Relaxed point defects in GeZnIn2N4 (Pmn21)

Each is one defect in a periodic cell, named by the atoms that it adds and removes. Nearby atoms may have rearranged, and its site needn't be the most stable one. Unless it was free, the lattice is the bulk crystal's, which may come from another functional.

One interstitial N atom (Ge8In16N33Zn8, charge -1), loosely relaxed in r2SCAN+rVV10:
65
Lattice="6.7227 5.7975 -5.4442 6.7227 -5.7975 -5.4442 -6.7227 5.7975 -5.4442" pbc="T T T"
N 4.916 3.997 -14.366
N 8.448 3.945 -14.173
Zn 6.659 4.889 -13.674
N 3.333 4.893 -11.837
N 6.672 5.027 -11.603
N 5.142 1.834 -11.543
N 8.271 1.838 -11.454
N 1.518 7.639 -11.483
N 1.595 1.879 -11.438
Zn 3.382 0.924 -10.91
Ge 6.692 0.947 -10.928
Zn 10.064 0.913 -10.904
In 4.988 3.898 -10.944
In 8.339 3.907 -10.881
In 1.661 3.951 -10.928
Zn 3.319 6.717 -10.947
In 1.684 9.702 -10.879
Ge 0.024 1.008 -10.842
N 6.741 0.791 -9.08
N 0.003 0.971 -8.982
N 4.319 3.717 -8.959
N -0.025 6.726 -9.01
N 3.348 0.685 -8.882
N 10.041 0.786 -8.892
N 3.28 6.585 -8.913
N 8.501 -1.878 -8.769
N -1.798 3.942 -8.766
N 8.591 3.937 -8.752
N 1.537 3.985 -8.777
N 4.898 -1.909 -8.707
Ge 10.079 -0.966 -8.26
In -1.726 7.748 -8.283
Ge 3.311 -1.027 -8.161
Zn 6.725 -1.006 -8.196
In -1.722 1.883 -8.18
In 1.737 1.919 -8.211
In 8.329 1.886 -8.201
Ge -3.33 4.814 -8.157
Zn -0.126 4.893 -8.171
Ge 3.088 4.865 -8.218
In 1.633 7.697 -8.155
In 5.07 1.634 -8.085
N 5.563 3.679 -8.093
Zn 6.956 4.977 -8.139
N 3.268 4.908 -6.365
N 3.315 -0.972 -6.3
N -3.345 4.856 -6.29
N 6.694 -0.763 -6.178
N -0.035 5.012 -6.162
N 6.838 5.123 -6.093
N 5.146 -3.972 -6.008
N -1.609 1.838 -6.021
N 1.559 1.823 -6.045
N 5.058 1.72 -5.911
In 5.088 3.908 -5.806
In 5.03 -1.89 -5.47
Ge -0.027 0.969 -5.477
In 1.645 3.897 -5.465
Zn 3.29 0.863 -5.422
Ge 6.686 0.949 -5.425
In -1.68 3.899 -5.413
N -0.01 0.951 -3.608
N 3.33 0.743 -3.399
In -1.729 1.798 -2.714
In 1.68 1.874 -2.703

One interstitial N atom (Ge8In16N33Zn8, charge -3), loosely relaxed in r2SCAN+rVV10:
65
Lattice="6.7227 5.7975 -5.4442 6.7227 -5.7975 -5.4442 -6.7227 5.7975 -5.4442" pbc="T T T"
N 4.884 3.83 -14.112
N 8.584 3.827 -14.111
Ge 3.352 4.812 -13.6
Zn 6.731 4.612 -13.501
N 3.323 4.857 -11.731
N 1.676 1.833 -11.542
N 5.157 1.821 -11.462
N 8.309 1.819 -11.462
N 6.732 4.984 -11.517
N 1.594 7.709 -11.427
Zn 3.353 0.94 -10.875
Zn 10.111 0.938 -10.877
Ge 6.733 0.96 -10.893
In 5.017 3.898 -10.88
In 8.446 3.896 -10.882
Zn 3.387 6.72 -10.931
Ge 0.009 1.173 -10.753
In 1.604 3.902 -10.779
In 1.598 9.805 -10.801
N 0.007 2.873 -9.68
N 0.018 0.457 -8.984
N 6.735 0.977 -9.029
N 0.01 6.656 -9.046
N 3.459 6.561 -8.902
N 4.967 -1.797 -8.822
N 8.501 -1.797 -8.822
N 3.346 0.757 -8.837
N 10.124 0.758 -8.839
N 5.054 3.952 -8.728
N 8.41 3.955 -8.729
N -2.014 4.016 -8.606
N 2.032 4.014 -8.613
In -1.534 1.882 -8.295
In 1.559 1.882 -8.294
Zn 0.007 4.697 -8.295
Ge 3.392 -0.987 -8.155
Zn 6.734 -0.887 -8.222
In -1.711 7.547 -8.173
In 1.733 7.545 -8.174
In 5.018 1.888 -8.144
In 8.451 1.891 -8.144
Ge 3.535 4.866 -8.11
Zn 6.731 4.939 -8.145
N 3.42 -0.941 -6.285
N 6.732 -0.671 -6.237
N -3.432 4.899 -6.235
N 3.448 4.896 -6.238
N 0.009 5.04 -6.195
N 6.731 5.165 -6.157
N 5.066 -3.966 -6.1
N -1.552 1.826 -6.086
N 1.573 1.827 -6.085
N 5.148 1.911 -5.983
In -1.691 3.911 -5.559
In 1.708 3.911 -5.558
Zn 3.355 0.921 -5.486
Ge 0.011 0.963 -5.477
Ge 6.733 1.001 -5.477
In 5.141 4.006 -5.361
In 5.137 -1.897 -5.333
N 0.01 0.964 -3.616
N 3.284 0.767 -3.457
Ge 3.205 -0.928 -2.664
In -1.655 1.949 -2.75
In 1.674 1.949 -2.749

One interstitial N atom (Ge8In16N33Zn8, charge +2, atomic moments summing to 0.7 μB), loosely relaxed in r2SCAN+rVV10:
65
Lattice="6.7227 5.7975 -5.4442 6.7227 -5.7975 -5.4442 -6.7227 5.7975 -5.4442" pbc="T T T"
N 4.936 3.982 -14.185
N 8.501 3.961 -14.182
Zn 6.698 4.853 -13.632
N 3.365 4.911 -11.764
N 6.71 5.073 -11.615
N 1.58 1.834 -11.508
N 5.131 1.874 -11.459
N 8.302 1.863 -11.466
N 1.572 7.656 -11.452
In 1.571 3.927 -11.415
Zn 3.356 0.946 -10.917
Ge 6.718 1.018 -10.902
Zn 10.077 0.984 -10.88
In 5.045 3.946 -10.907
In 8.374 3.943 -10.909
Zn 3.344 6.744 -10.908
In 1.667 9.736 -10.89
N 1.168 4.083 -9.106
N -0.023 0.926 -9.034
N 6.72 0.968 -9.046
N -0.035 6.79 -9.032
N 3.399 0.725 -8.898
N 10.081 0.799 -8.879
N 3.371 6.576 -8.872
N 4.946 -1.838 -8.77
N 8.479 3.963 -8.754
N 8.498 -1.82 -8.703
N -1.862 3.963 -8.748
N 5.037 3.963 -8.74
N 2.156 3.727 -8.506
Zn 6.649 -0.855 -8.263
Ge 3.379 -1.007 -8.182
Ge 10.106 -0.919 -8.203
In -1.691 1.903 -8.17
In 5.032 1.883 -8.169
In 8.405 1.9 -8.168
Zn 6.787 4.893 -8.166
In -1.74 7.736 -8.16
In 1.68 7.686 -8.167
Ge 3.678 4.976 -8.06
Zn -0.391 5.096 -8.11
In 1.685 1.509 -8.02
N 3.34 -0.902 -6.321
N -3.379 4.898 -6.307
N 3.39 4.914 -6.256
N 6.621 -0.684 -6.223
N -0.011 5.074 -6.172
N 6.722 5.067 -6.151
N 5.142 -3.926 -6.011
N -1.602 1.861 -6.018
N 1.562 1.859 -5.951
N 5.126 1.874 -6.019
Ge 6.72 -4.803 -5.457
Ge 6.707 1.016 -5.461
In -1.696 3.931 -5.471
In 5.016 -1.855 -5.447
Zn 3.395 0.922 -5.441
Ge -0.048 0.984 -5.431
In 5.088 3.926 -5.427
In 1.657 3.955 -5.448
N -0.033 0.923 -3.577
N 3.373 0.753 -3.441
In 1.69 1.841 -2.814
Ge 3.3 -0.965 -2.722
In -1.667 1.936 -2.717

One interstitial N atom (Ge8In16N33Zn8, charge -2, atomic moments summing to 0.8 μB), relaxed in r2SCAN+rVV10:
65
Lattice="6.7227 5.7975 -5.4442 6.7227 -5.7975 -5.4442 -6.7227 5.7975 -5.4442" pbc="T T T"
N 4.916 3.871 -14.134
N 8.551 3.87 -14.134
Ge 3.362 4.82 -13.604
Zn 6.733 4.652 -13.506
N 3.334 4.853 -11.736
N 1.662 1.824 -11.546
N 5.157 1.827 -11.456
N 8.309 1.826 -11.456
N 6.733 5.002 -11.533
N 1.586 7.674 -11.437
Zn 3.357 0.93 -10.885
Zn 10.11 0.93 -10.885
Ge 6.733 0.963 -10.887
In 5.029 3.904 -10.879
In 8.436 3.903 -10.879
Zn 3.38 6.711 -10.927
Ge 0.01 1.116 -10.826
In 1.637 3.873 -10.788
In 1.617 9.768 -10.838
N 0.008 2.764 -9.599
N 0.015 0.531 -9.012
N 6.733 0.962 -9.019
N 0.01 6.668 -9.031
N 3.441 6.58 -8.898
N 4.96 -1.792 -8.805
N 8.507 -1.792 -8.805
N 3.349 0.763 -8.847
N 10.12 0.764 -8.846
N 5.036 3.961 -8.728
N 8.429 3.962 -8.728
N -1.979 4.033 -8.635
N 1.998 4.031 -8.637
In -1.588 1.898 -8.257
In 1.611 1.898 -8.258
Zn 0.009 4.735 -8.257
Ge 3.381 -0.977 -8.159
Zn 6.733 -0.895 -8.19
In 5.024 1.892 -8.153
In 8.443 1.892 -8.153
Zn 6.732 4.933 -8.158
In -1.703 7.582 -8.169
In 1.723 7.581 -8.169
Ge 3.512 4.88 -8.123
N 3.408 -0.945 -6.292
N -3.418 4.89 -6.252
N 3.437 4.89 -6.253
N 6.732 -0.736 -6.176
N 0.009 5.042 -6.182
N 6.732 5.127 -6.161
N 5.081 -3.973 -6.103
N -1.557 1.834 -6.072
N 1.577 1.834 -6.072
N 5.156 1.876 -5.993
Zn 3.362 0.912 -5.481
Ge 0.011 0.971 -5.474
Ge 6.732 0.971 -5.459
In -1.685 3.92 -5.533
In 1.704 3.92 -5.533
In 5.124 3.97 -5.395
In 5.104 -1.925 -5.343
N 0.01 0.964 -3.614
N 3.301 0.785 -3.452
In -1.659 1.949 -2.761
In 1.678 1.95 -2.76
Ge 3.229 -0.915 -2.678

One interstitial Zn atom (Ge8In16N32Zn9, charge +2), loosely relaxed in r2SCAN+rVV10:
65
Lattice="6.7227 5.7975 -5.4442 6.7227 -5.7975 -5.4442 -6.7227 5.7975 -5.4442" pbc="T T T"
N 8.542 4.018 -14.266
N 4.937 3.947 -14.191
Ge 3.369 4.806 -13.598
Zn 6.616 4.857 -13.545
N 3.373 4.841 -11.739
N 6.738 5.063 -11.569
N 5.202 1.895 -11.499
N 8.303 1.87 -11.471
N 1.584 7.489 -11.538
N 1.554 1.793 -11.417
In 1.673 9.495 -11.112
Zn 3.554 0.969 -11.013
Zn 10.048 0.909 -10.916
Ge 6.738 0.981 -10.911
In 1.675 3.904 -10.896
In 5.065 3.945 -10.864
Zn 3.379 6.668 -10.894
In 8.386 3.927 -10.845
Zn 1.704 0.048 -9.768
N 6.693 0.911 -9.048
N 0.034 0.968 -9.043
N 0.009 6.74 -9.045
N 10.124 0.724 -8.891
N 3.344 6.58 -8.874
N 3.323 0.762 -8.824
N 8.507 -1.851 -8.688
N 4.977 -1.831 -8.734
N -1.771 3.939 -8.696
N 8.505 3.928 -8.676
N 1.784 4.016 -8.75
N 4.938 3.976 -8.715
In 8.424 1.807 -8.253
Zn 6.735 -0.921 -8.156
In 5.045 1.906 -8.174
Ge -3.35 4.816 -8.159
Zn 0.003 4.913 -8.175
Ge 3.36 4.86 -8.159
Zn 6.717 4.88 -8.153
In -1.681 7.681 -8.212
In 1.678 7.708 -8.186
Ge 3.443 -1.005 -8.093
In -1.704 1.867 -8.129
In 1.676 2.058 -8.012
N 3.354 -0.926 -6.257
N -3.375 4.873 -6.275
N 3.358 4.866 -6.297
N 0.003 5.054 -6.157
N 5.042 -3.914 -6.058
N 6.705 -0.802 -6.138
N 6.74 5.055 -6.091
N -1.574 1.843 -5.983
N 5.144 1.831 -6.025
N 1.583 1.876 -5.92
Ge 6.573 -4.75 -5.525
Ge 6.703 0.924 -5.462
In 5.042 3.91 -5.453
In 5.039 -1.868 -5.399
Zn 3.366 0.928 -5.434
Ge 0.004 0.983 -5.406
In -1.654 3.927 -5.445
In 1.667 3.97 -5.384
N 0.002 0.916 -3.544
N 3.367 0.741 -3.409
In -1.704 1.891 -2.775
In 1.7 1.864 -2.714

One interstitial Ge atom (Ge9In16N32Zn8, charge +4), loosely relaxed in r2SCAN+rVV10:
65
Lattice="6.7227 5.7975 -5.4442 6.7227 -5.7975 -5.4442 -6.7227 5.7975 -5.4442" pbc="T T T"
N 4.971 4.063 -14.312
N 8.534 3.926 -14.221
Zn 6.766 4.891 -13.681
N 3.428 4.862 -11.823
N 6.728 4.993 -11.666
N 1.615 1.749 -11.554
N 5.2 1.749 -11.53
N 1.613 7.634 -11.457
N 8.36 1.835 -11.432
In 1.812 3.783 -11.13
Zn 3.328 0.896 -10.883
Zn 10.103 0.875 -10.915
In 5.083 3.884 -10.934
In 8.385 3.917 -10.942
Zn 3.373 6.666 -10.932
In 1.716 9.722 -10.921
Ge 6.834 1.004 -10.78
N 0.035 0.922 -9.078
Ge 0.07 4.834 -9.06
N 0.002 6.737 -8.974
N 3.377 0.738 -8.898
N 10.11 0.799 -8.903
N 6.744 0.944 -8.931
N 1.725 3.937 -8.855
N 3.324 6.529 -8.922
N 4.889 3.92 -8.788
N 8.503 3.92 -8.793
N -1.673 3.989 -8.816
N 8.535 -1.859 -8.745
N 4.965 -1.901 -8.589
Zn 6.756 -0.979 -8.424
In -1.723 7.89 -8.307
Ge 3.348 -0.976 -8.178
Ge 10.117 -0.927 -8.239
In 1.695 1.836 -8.186
In -1.636 1.857 -8.205
In 5.013 1.873 -8.167
In 8.464 1.878 -8.155
Ge 3.337 4.822 -8.22
Zn 6.703 4.847 -8.231
In 1.738 7.685 -8.127
Zn -1.452 5.65 -7.051
N -3.227 4.806 -6.376
N 3.334 4.85 -6.368
N 3.345 -0.904 -6.32
N 6.79 5.016 -6.221
N 5.162 -4.056 -6.055
N -1.566 1.764 -6.063
N 1.598 1.798 -6.044
N 5.155 1.843 -6.01
N -0.011 5.017 -5.952
In 4.974 -2.007 -5.683
N 6.758 -0.83 -5.565
In 5.077 3.966 -5.574
Ge 6.759 -4.867 -5.489
Ge 0.018 0.91 -5.505
Zn 3.382 0.91 -5.478
Ge 6.745 1.067 -5.476
In 1.702 3.854 -5.499
In -1.66 3.696 -5.273
N 0.013 0.871 -3.646
N 3.432 0.741 -3.439
Ge 3.295 -1.008 -2.829
In 1.691 1.821 -2.819
In -1.68 1.738 -2.746

One interstitial Ge atom (Ge9In16N32Zn8, charge +2), loosely relaxed in r2SCAN+rVV10:
65
Lattice="6.7227 5.7975 -5.4442 6.7227 -5.7975 -5.4442 -6.7227 5.7975 -5.4442" pbc="T T T"
N 5.033 3.9 -14.154
N 8.476 3.992 -14.214
Zn 6.735 4.912 -13.597
N 3.42 4.894 -11.856
N 1.581 1.81 -11.551
In 1.548 3.905 -11.647
N 6.68 5.034 -11.585
N 5.134 1.855 -11.46
N 1.562 7.644 -11.45
N 8.29 1.859 -11.423
Zn 3.392 6.73 -11.036
Zn 3.35 0.937 -10.914
Ge 6.701 1.015 -10.858
Zn 10.096 0.998 -10.864
In 5.002 3.922 -10.871
In 8.35 3.947 -10.862
In 1.68 9.735 -10.919
Ge 1.675 5.299 -9.524
N 0.011 0.942 -9.055
N 0.107 6.59 -9.059
N 6.719 0.979 -9.015
N 3.35 0.765 -8.884
N 10.099 0.768 -8.88
N 4.846 -1.889 -8.754
N -1.816 3.918 -8.759
N 3.231 6.416 -8.805
N 8.525 -1.878 -8.68
N 4.967 3.925 -8.692
N 8.496 3.94 -8.724
Zn 6.587 -0.892 -8.364
Ge 10.181 -0.978 -8.265
Ge 3.32 -0.957 -8.166
In -1.676 1.858 -8.186
In 1.681 1.87 -8.168
In 8.427 1.865 -8.171
N 1.806 4.008 -8.151
Zn 6.741 4.856 -8.17
In -1.682 7.636 -8.157
In 5.016 1.851 -8.147
In 1.667 7.816 -8.079
Zn -0.289 4.825 -7.91
Ge 3.549 4.763 -7.855
N 6.515 -0.683 -6.358
N 3.304 -0.934 -6.31
N -3.362 4.889 -6.321
N 6.751 5.064 -6.17
N 5.147 -3.935 -6.046
N 1.559 1.821 -5.986
N -1.59 1.85 -6.028
N 5.101 1.873 -5.987
N 3.476 4.903 -6.048
N -0.048 5.054 -5.994
Ge 6.665 0.985 -5.554
Ge 6.723 -4.808 -5.478
In 5.005 -1.871 -5.474
Zn 3.344 0.902 -5.483
Ge -0.027 0.96 -5.46
In 1.675 3.912 -5.477
In -1.739 3.897 -5.426
In 5.182 3.908 -5.368
N -0.072 0.888 -3.597
N 3.42 0.707 -3.466
In 1.697 1.757 -2.866
Ge 3.342 -1.002 -2.731
In -1.723 1.863 -2.743

One interstitial Ge atom (Ge9In16N32Zn8, charge +3, atomic moments summing to 0.8 μB), loosely relaxed in r2SCAN+rVV10:
65
Lattice="6.7227 5.7975 -5.4442 6.7227 -5.7975 -5.4442 -6.7227 5.7975 -5.4442" pbc="T T T"
N 8.486 4.014 -14.22
N 4.999 3.899 -14.14
Ge 3.433 4.811 -13.658
Zn 6.727 4.914 -13.612
N 3.393 4.88 -11.781
In 1.583 3.801 -11.577
N 6.689 5.043 -11.601
N 1.576 1.738 -11.55
N 1.556 7.641 -11.464
N 5.147 1.841 -11.445
N 8.295 1.871 -11.371
Zn 3.425 6.771 -11.06
Zn 3.363 0.907 -10.904
Zn 10.088 0.958 -10.867
In 5.036 3.915 -10.871
In 1.674 9.734 -10.923
Ge 6.712 0.993 -10.845
In 8.358 3.975 -10.84
Ge 1.684 5.528 -9.585
N -0.006 0.938 -9.057
N 0.131 6.64 -9.066
N 6.716 0.936 -8.994
N 10.093 0.739 -8.87
N 3.345 0.777 -8.882
N -1.81 3.915 -8.756
N 3.219 6.46 -8.799
N 4.878 -1.862 -8.733
N 4.975 3.939 -8.703
N 8.496 3.948 -8.708
N 8.514 -1.901 -8.623
N 1.816 4.02 -8.483
Zn 6.622 -0.909 -8.274
Ge 3.331 -0.942 -8.166
In -1.686 1.858 -8.191
In 1.665 1.871 -8.193
In 5.014 1.865 -8.178
In 8.425 1.868 -8.192
Zn 6.736 4.856 -8.159
In -1.696 7.634 -8.137
Zn -0.254 4.805 -7.951
In 1.663 7.881 -8.009
Ge 3.516 4.746 -7.927
N 3.32 -0.931 -6.31
N -3.355 4.875 -6.313
N 6.602 -0.722 -6.217
N 6.717 5.032 -6.157
N 5.129 -3.96 -6.052
N 3.401 4.867 -6.119
N 1.554 1.847 -6.016
N -1.582 1.868 -6.033
N 5.078 1.876 -6.015
N -0.01 5.045 -6.037
Ge 6.637 1.03 -5.57
Ge 6.7 -4.841 -5.475
In 4.991 -1.897 -5.461
Zn 3.332 0.906 -5.492
Ge -0.026 0.967 -5.473
In -1.713 3.918 -5.418
In 1.659 3.898 -5.391
In 5.119 3.913 -5.371
N -0.07 0.885 -3.611
N 3.432 0.699 -3.474
In 1.7 1.719 -2.855
Ge 3.353 -1.008 -2.721
In -1.706 1.881 -2.75

One interstitial In atom (Ge8In17N32Zn8, charge +3), loosely relaxed in r2SCAN+rVV10:
65
Lattice="6.7227 5.7975 -5.4442 6.7227 -5.7975 -5.4442 -6.7227 5.7975 -5.4442" pbc="T T T"
N 4.719 3.854 -14.29
N 8.828 3.893 -14.239
Zn 5.849 5.089 -13.463
N 3.4 4.889 -11.806
N 6.709 5.032 -11.568
N 5.141 1.811 -11.455
N 8.305 1.806 -11.48
N 1.587 1.877 -11.359
N 1.588 7.638 -11.44
In 1.651 4.019 -11.004
Zn 3.376 0.899 -10.873
Ge 6.732 0.95 -10.899
Zn 10.08 0.892 -10.909
Ge 0.009 0.963 -10.865
In 4.994 3.846 -10.852
Zn 3.363 6.723 -10.894
In 1.698 9.71 -10.903
In 8.431 3.766 -10.749
N 6.718 0.957 -9.038
N 0.002 6.806 -9.031
N 10.08 0.747 -8.887
N 0.029 0.925 -8.944
N 1.792 4.218 -8.859
N 3.431 6.619 -8.877
N 5.228 -1.926 -8.816
N 8.433 -1.899 -8.776
N 3.33 0.711 -8.807
N 8.519 3.936 -8.665
N -1.769 4.002 -8.732
N 4.949 3.963 -8.727
In 1.721 2.263 -8.38
Ge 3.738 -1.104 -8.257
Ge 9.943 -0.994 -8.224
Zn 6.806 -0.865 -8.197
In 5.04 1.885 -8.161
In -1.753 1.965 -8.181
Ge 3.412 4.914 -8.183
Zn 6.74 4.859 -8.157
Zn -0.016 4.989 -8.186
In -1.708 7.648 -8.158
In 1.723 7.674 -8.179
In 8.406 1.852 -8.13
Ge -3.357 4.846 -8.148
In 1.507 -0.243 -7.586
N 3.341 -0.962 -6.362
N -3.34 4.883 -6.292
N 3.352 4.862 -6.329
N 6.676 -0.702 -6.183
N 1.568 1.736 -6.175
N 0.039 5.031 -6.178
N 6.746 5.048 -6.119
N 5.159 -3.952 -5.956
N -1.59 1.829 -6.037
N 5.139 1.848 -6.027
In -1.628 3.91 -5.53
In 1.682 3.869 -5.488
In 5.054 3.913 -5.518
In 5.076 -1.864 -5.424
Zn 3.424 0.926 -5.435
Ge -0.042 1.015 -5.395
Ge 6.718 1.012 -5.445
N 0.049 0.895 -3.564
N 3.344 0.751 -3.438
In -1.617 1.842 -2.677
In 1.706 1.856 -2.661

One interstitial In atom (Ge8In17N32Zn8, charge +1), loosely relaxed in r2SCAN+rVV10:
65
Lattice="6.7227 5.7975 -5.4442 6.7227 -5.7975 -5.4442 -6.7227 5.7975 -5.4442" pbc="T T T"
N 4.934 4.099 -14.293
N 8.521 3.887 -14.147
Zn 6.721 4.873 -13.645
N 3.411 4.913 -11.835
N 6.715 5.058 -11.642
N 1.566 1.813 -11.548
N 8.284 1.835 -11.468
N 5.123 1.888 -11.475
N 1.547 7.638 -11.434
In 1.751 3.883 -11.085
Zn 3.339 0.924 -10.945
Zn 10.067 0.921 -10.931
In 8.369 3.917 -10.943
In 5.047 3.965 -10.851
Zn 3.342 6.718 -10.932
Ge 6.702 1.036 -10.847
In 1.648 9.71 -10.845
N 2.582 3.45 -9.108
N 3.505 0.566 -8.958
N 0.022 0.933 -9.037
N 6.717 0.939 -9.001
N -0.122 6.831 -9.014
N 10.056 0.84 -8.913
N 3.342 6.487 -8.913
N 8.507 -1.788 -8.777
N 8.37 3.946 -8.793
N -2.063 3.959 -8.793
N 4.995 -1.944 -8.703
N 5.201 3.993 -8.703
In 0.638 3.913 -8.394
Ge 3.419 -1.097 -8.164
Zn 6.706 -0.904 -8.183
Ge 10.081 -0.877 -8.241
In -1.699 1.899 -8.191
In 5.011 1.904 -8.221
In 8.382 1.907 -8.152
Ge 3.574 4.765 -8.233
In 1.667 7.592 -8.167
In -1.801 7.939 -8.179
In 1.866 1.508 -8.146
Zn 6.799 4.964 -8.144
Zn -1.069 5.484 -7.89
N 3.329 4.868 -6.378
N 3.355 -0.926 -6.312
N -3.4 4.856 -6.32
N 6.733 -0.76 -6.126
N -0.108 5.106 -6.109
N 6.741 5.055 -6.136
N 5.137 -3.97 -6.013
N -1.597 1.842 -6.04
N 1.589 1.843 -6.029
N 5.11 1.839 -6.05
Ge 6.73 -4.815 -5.463
In 5.04 -1.89 -5.467
Ge -0.016 0.978 -5.483
Ge 6.68 0.983 -5.451
In 1.642 3.944 -5.472
In 5.051 3.93 -5.543
Zn 3.386 0.904 -5.433
In -1.733 3.879 -5.4
N 0.002 0.958 -3.628
N 3.361 0.778 -3.401
In 1.66 1.925 -2.799
Ge 3.134 -0.977 -2.74
In -1.7 1.801 -2.722

N in place of one Zn atom (Ge8In16N33Zn7, charge +1), loosely relaxed in r2SCAN+rVV10:
64
Lattice="6.7227 5.7975 -5.4442 6.7227 -5.7975 -5.4442 -6.7227 5.7975 -5.4442" pbc="T T T"
N 4.938 3.932 -14.178
N 8.504 3.932 -14.178
Zn 6.721 4.877 -13.614
N 3.337 4.866 -11.769
N 6.721 5.051 -11.6
N 1.573 1.831 -11.481
N 5.095 1.913 -11.419
N 8.346 1.913 -11.416
N 1.546 7.597 -11.37
Zn 3.323 0.929 -10.874
Zn 10.12 0.93 -10.869
Ge 6.721 1.149 -10.929
In 5.034 3.986 -10.852
In 8.41 3.988 -10.852
Ge 0 6.663 -10.871
Zn 3.359 6.695 -10.904
In 1.662 9.71 -10.884
In 1.682 3.888 -10.845
N 6.72 0.884 -9.084
N -0.002 0.907 -9.031
N 3.373 0.734 -8.863
N 10.07 0.735 -8.86
N 3.377 6.536 -8.877
N 4.968 -1.841 -8.811
N 8.475 -1.84 -8.815
N -2.035 3.822 -8.797
N 2.03 3.822 -8.793
N 5.037 3.95 -8.69
N 8.404 3.95 -8.689
N -0.001 6.484 -8.644
Ge 3.381 -0.984 -8.186
Ge 10.061 -0.985 -8.186
Zn 6.723 -0.946 -8.196
In -1.688 1.862 -8.188
In 1.686 1.859 -8.187
In 5.035 1.863 -8.168
In 8.405 1.863 -8.17
Ge 3.432 4.795 -8.172
Zn 6.721 4.897 -8.148
In -1.8 7.699 -8.102
In 1.796 7.701 -8.099
N 0 5.296 -7.966
N -0.001 5.321 -6.608
N 3.383 -0.931 -6.326
N -3.366 4.888 -6.296
N 3.365 4.89 -6.296
N 6.723 -0.82 -6.143
N 6.723 5.034 -6.125
N 5.147 -3.967 -6.035
N -1.575 1.842 -6.027
N 1.571 1.841 -6.026
N 5.174 1.8 -5.925
Ge 6.722 -4.828 -5.452
Zn 3.36 0.898 -5.458
In -1.683 3.906 -5.537
In 1.682 3.905 -5.541
In 5.04 -1.908 -5.404
Ge -0.002 0.973 -5.45
In 5.061 3.913 -5.439
N -0.002 0.926 -3.591
N 3.34 0.739 -3.433
Ge 3.288 -1.003 -2.729
In -1.67 1.888 -2.741
In 1.665 1.89 -2.743

N in place of one Zn atom (Ge8In16N33Zn7, charge +3), loosely relaxed in r2SCAN+rVV10:
64
Lattice="6.7227 5.7975 -5.4442 6.7227 -5.7975 -5.4442 -6.7227 5.7975 -5.4442" pbc="T T T"
N 4.97 3.996 -14.216
N 8.501 3.859 -14.131
Zn 6.754 4.876 -13.602
N 3.359 4.868 -11.786
N 6.738 5.045 -11.583
N 8.303 1.832 -11.468
N 1.584 1.852 -11.481
N 5.081 1.887 -11.46
N 1.519 7.598 -11.349
Ge 6.685 1.099 -10.964
Zn 3.319 0.937 -10.859
Zn 10.1 0.928 -10.87
Ge 0.023 0.98 -10.893
In 8.407 3.918 -10.903
In 5.047 3.977 -10.862
Zn 3.362 6.687 -10.906
In 1.719 3.905 -10.828
In 1.63 9.699 -10.832
N 6.723 0.871 -9.118
N 0.035 0.918 -9.028
N 8.516 -1.783 -8.861
N 3.377 0.678 -8.855
N 3.384 6.511 -8.893
N 10.119 0.827 -8.846
N -0.155 6.333 -8.754
N 4.971 -1.878 -8.75
N 1.964 3.856 -8.746
N 5.066 3.924 -8.702
N 8.612 3.903 -8.737
N -1.458 4.322 -8.559
Ge 3.377 -1.035 -8.151
Zn 6.743 -0.957 -8.229
Ge 10.092 -0.937 -8.201
In 5.03 1.834 -8.192
In 1.734 1.855 -8.186
Ge 3.441 4.772 -8.19
Zn 6.777 4.883 -8.168
In 1.718 7.558 -8.152
In -1.602 1.844 -8.13
In 8.393 1.839 -8.142
Ge -3.453 4.936 -8.075
In -1.824 7.791 -8.138
N -0.567 5.234 -8.013
N -0.245 5.161 -6.672
N 3.397 -0.952 -6.273
N 3.38 4.911 -6.314
N 6.768 -0.812 -6.19
N -3.392 4.875 -6.245
N 6.743 5.051 -6.155
N 5.143 -3.937 -5.96
N -1.579 1.839 -6.009
N 1.566 1.831 -6.024
N 5.131 1.805 -5.962
In 1.717 3.889 -5.588
In 5.112 -1.869 -5.458
Zn 3.332 0.9 -5.456
Ge 6.67 0.871 -5.507
In 5.074 3.925 -5.484
Ge 0.006 0.967 -5.427
In -1.721 3.877 -5.444
N 0.004 0.916 -3.566
N 3.322 0.797 -3.417
In -1.69 1.847 -2.7
In 1.633 1.97 -2.74

N in place of one Zn atom (Ge8In16N33Zn7, charge -1), loosely relaxed in r2SCAN+rVV10:
64
Lattice="6.7227 5.7975 -5.4442 6.7227 -5.7975 -5.4442 -6.7227 5.7975 -5.4442" pbc="T T T"
N 4.945 3.959 -14.142
N 8.491 3.959 -14.14
Ge 3.347 4.823 -13.594
Zn 6.714 4.903 -13.593
N 3.348 4.892 -11.731
N 6.717 5.084 -11.571
N 1.568 1.839 -11.467
N 1.564 7.645 -11.432
N 5.119 1.884 -11.344
N 8.318 1.883 -11.343
Zn 3.333 0.934 -10.865
Zn 10.104 0.934 -10.863
Ge -0.004 0.99 -10.878
In 1.663 3.907 -10.877
Zn 3.344 6.723 -10.86
Ge 6.718 1.012 -10.784
In 5.042 3.975 -10.846
In 8.392 3.974 -10.847
In 1.663 9.728 -10.843
N -0.014 6.156 -9.231
N -0.005 0.949 -9.008
N 6.718 1.01 -8.912
N 4.911 -1.846 -8.763
N 8.526 -1.843 -8.766
N 3.353 0.744 -8.842
N 10.085 0.747 -8.839
N -2.107 3.796 -8.837
N 2.118 3.783 -8.839
N -0.011 5.032 -8.824
N 3.25 6.601 -8.82
N 5.036 4.046 -8.69
N 8.408 4.044 -8.691
Zn 6.719 -0.932 -8.299
In 4.975 1.958 -8.194
In 8.459 1.957 -8.19
Ge 3.415 4.849 -8.151
Ge 3.366 -0.975 -8.149
In -1.691 1.881 -8.135
In 1.684 1.875 -8.135
Zn 6.722 4.95 -8.114
In -1.545 7.689 -8.061
In 1.538 7.689 -8.06
N 3.365 -0.905 -6.286
N 6.719 -0.84 -6.295
N -3.397 4.891 -6.284
N 3.389 4.892 -6.284
N 6.719 5.049 -6.087
N 5.144 -3.961 -6.023
N 5.146 1.848 -5.992
N -1.595 1.86 -5.979
N 1.585 1.858 -5.979
N -0.004 5.112 -5.97
Ge 6.716 0.897 -5.714
In -1.664 3.966 -5.499
In 1.656 3.965 -5.502
In 5.051 -1.892 -5.438
Zn 3.368 0.926 -5.414
Ge -0.005 1.01 -5.412
In 5.052 3.929 -5.4
N -0.004 0.992 -3.547
N 3.461 0.806 -3.375
Ge 3.304 -0.946 -2.708
In -1.737 1.903 -2.731
In 1.727 1.907 -2.73
